Relaxed point defects in Pt8Ga (I4/mmm)

Each is one defect in a periodic cell, named by the atoms that it adds and removes. Nearby atoms may have rearranged, and its site needn't be the most stable one. Unless it was free, the lattice is the bulk crystal's, which may come from another functional.

One interstitial H atom (Ga4HPt32), relaxed in r2SCAN with the lattice free:
37
Lattice="0 0 7.912 0 -8.3239 15.824 8.3239 0 15.824" pbc="T T T"
Ga 0.004 -0.002 3.963
Pt 1.36 -1.366 5.938
Pt 0.004 -2.754 7.906
Ga 0.004 -0.002 7.897
Pt 2.745 -0.002 7.914
Pt 1.353 -1.368 9.867
Pt 2.67 -0.002 11.818
Pt 5.662 -0.002 11.818
Pt 0.004 -5.584 11.865
Pt 2.802 -2.807 11.861
Pt 0.004 -2.743 11.865
H 4.166 -0.002 12.856
Pt 1.425 -4.164 13.846
Pt 4.166 -1.498 13.894
Pt 0.004 -5.574 15.818
Pt 2.8 -5.513 15.845
Pt 2.8 -2.815 15.845
Pt 5.586 -0.002 15.826
Pt 1.353 -6.96 17.779
Pt 1.414 -4.164 17.806
Ga 4.166 -4.164 17.815
Pt 4.166 -1.422 17.798
Pt 6.979 -1.368 17.779
Pt 2.802 -5.52 19.773
Pt 5.53 -2.807 19.773
Ga 4.166 -4.164 21.749
Pt 1.36 -6.962 21.762
Pt 4.166 -6.829 21.806
Pt 6.907 -4.164 21.758
Pt 6.971 -1.366 21.762
Pt 5.532 -5.513 23.757
Pt 5.532 -2.815 23.757
Pt 4.166 -6.905 25.71
Pt 6.918 -4.164 25.718
Pt 5.53 -5.52 27.685
Pt 6.971 -6.962 29.674
Pt 6.979 -6.96 33.603

One interstitial B atom (BGa8Pt64), relaxed in r2SCAN with the lattice free:
73
Lattice="0 8.327 -7.9119 -8.3351 0 -7.912 -16.6702 16.6541 -15.8239" pbc="T T T"
Pt -23.627 23.613 -29.682
Pt -22.206 22.169 -27.719
Ga -20.809 20.755 -25.711
Ga -24.942 16.652 -23.717
Pt -19.4 16.652 -23.73
Ga -16.667 16.652 -23.726
Pt -19.456 19.445 -23.733
Pt -22.186 19.458 -23.741
Pt -19.47 22.155 -23.713
Pt -20.833 15.223 -21.773
Pt -18.008 15.282 -21.77
Pt -18.008 18.023 -21.77
Pt -20.833 18.082 -21.773
Pt -18.073 20.816 -21.755
Pt -15.244 20.816 -21.755
Pt -15.292 15.286 -21.74
Pt -15.292 18.018 -21.74
Pt -19.42 16.652 -19.872
Pt -19.47 13.828 -19.798
Pt -13.851 13.847 -19.77
Pt -16.65 13.892 -19.784
Ga -16.607 16.652 -19.793
Pt -13.894 16.652 -19.772
Pt -16.65 19.413 -19.784
Pt -13.851 19.458 -19.77
Pt -18.077 12.47 -17.799
Pt -15.233 12.478 -17.799
Ga -12.474 12.549 -17.799
Pt -17.974 15.239 -17.799
Pt -12.478 15.242 -17.799
Pt -15.269 15.285 -17.799
Pt -15.269 18.019 -17.799
Pt -12.478 18.063 -17.799
Pt -13.949 8.325 -15.8
Pt -16.656 11.068 -15.821
Pt -13.871 11.135 -15.792
Pt -11.135 11.149 -15.801
Pt -13.851 13.847 -15.829
Pt -16.65 13.892 -15.814
Pt -11.121 13.859 -15.821
Pt -13.894 16.652 -15.827
Pt -11.085 8.325 -15.727
Pt -6.957 9.691 -13.859
Pt -12.498 6.896 -13.826
Pt -9.673 6.955 -13.829
Pt -9.673 9.696 -13.829
Pt -12.498 9.755 -13.826
Ga -12.492 12.489 -13.843
Pt -9.738 12.489 -13.843
Pt -6.909 12.489 -13.843
Pt -11.121 5.532 -11.866
Pt -8.321 5.582 -11.866
Pt -11.065 8.325 -11.869
Ga -8.332 8.325 -11.873
Pt -5.614 8.325 -11.887
Pt -11.121 11.118 -11.866
Pt -8.321 11.068 -11.866
Pt -5.536 11.135 -11.895
Pt -9.741 4.181 -9.887
Pt -6.898 4.172 -9.887
Pt -4.259 6.807 -9.887
Pt -9.692 6.967 -9.887
Pt -6.99 6.969 -9.887
B -2.843 8.325 -9.887
Pt -9.692 9.683 -9.887
Pt -6.99 9.682 -9.887
Pt -4.259 9.843 -9.887
Pt -8.315 2.759 -7.902
Pt -5.536 5.515 -7.88
Pt -8.321 5.582 -7.909
Ga -4.157 4.162 -5.932
Pt -2.8 2.822 -3.974
Pt -1.304 1.411 -1.976
